Relaxed structures from a DFT study of the reaction NH3* → NH2* + H* on Mo(110) precovered with 8.9 Cl per nm²

They can include metastable forms and reference structures, such as a clean host or a free molecule. Learned potentials proposed many of the starting structures, and made any amorphous part.

A slab (Cl10Mo64), relaxed in rev-vdW-DF2 with the first 32 atoms held:
74
Lattice="10.9074 0 0 -3.6358 10.2836 0 0 0 22.5" pbc="T T F"
Mo 0 0 6
Mo 2.727 0 6
Mo 5.454 0 6
Mo 8.181 0 6
Mo -0.909 2.571 6
Mo 1.818 2.571 6
Mo 4.545 2.571 6
Mo 7.272 2.571 6
Mo -1.818 5.142 6
Mo 0.909 5.142 6
Mo 3.636 5.142 6
Mo 6.363 5.142 6
Mo -2.727 7.713 6
Mo 0 7.713 6
Mo 2.727 7.713 6
Mo 5.454 7.713 6
Mo 0.909 1.285 8.226
Mo 3.636 1.285 8.226
Mo 6.363 1.285 8.226
Mo 9.089 1.285 8.226
Mo 0 3.856 8.226
Mo 2.727 3.856 8.226
Mo 5.454 3.856 8.226
Mo 8.181 3.856 8.226
Mo -0.909 6.427 8.226
Mo 1.818 6.427 8.226
Mo 4.545 6.427 8.226
Mo 7.272 6.427 8.226
Mo -1.818 8.998 8.226
Mo 0.909 8.998 8.226
Mo 3.636 8.998 8.226
Mo 6.363 8.998 8.226
Mo 8.195 -0.001 10.424
Mo -0.893 2.576 10.422
Mo 1.805 2.58 10.414
Mo 7.277 2.566 10.43
Mo -1.816 5.14 10.399
Mo 0.91 5.125 10.422
Mo 0.006 7.709 10.43
Mo 2.732 7.699 10.424
Mo 1.83 10.275 10.431
Mo 4.545 2.577 10.498
Mo 3.643 5.142 10.491
Mo 5.451 7.714 10.529
Mo -3.634 10.276 10.491
Mo -0.915 10.282 10.498
Mo 6.341 5.157 10.553
Mo 8.159 7.728 10.553
Mo 9.057 1.276 12.504
Mo -0.026 3.874 12.536
Mo 1.816 6.461 12.504
Mo 6.315 1.224 12.646
Mo 3.556 1.342 12.589
Mo 5.466 3.819 12.633
Mo 8.265 3.831 12.639
Mo -0.858 6.355 12.639
Mo -1.779 8.998 12.633
Mo 3.648 8.989 12.597
Mo 0.952 9.063 12.648
Mo 0.96 1.307 12.703
Mo 2.724 3.8 12.704
Mo 7.314 6.397 12.653
Mo 4.487 6.437 12.871
Mo 6.334 9.048 12.872
Cl 6.862 2.878 14.514
Cl -0.428 7.995 14.514
Cl 4.714 0.522 14.604
Cl 1.012 3.14 14.614
Cl 4.15 4.533 14.626
Cl 8.73 5.395 14.585
Cl 2.872 7.459 14.575
Cl -2.89 10.001 14.625
Cl 4.834 10.229 14.575
Cl 6.129 7.234 14.662
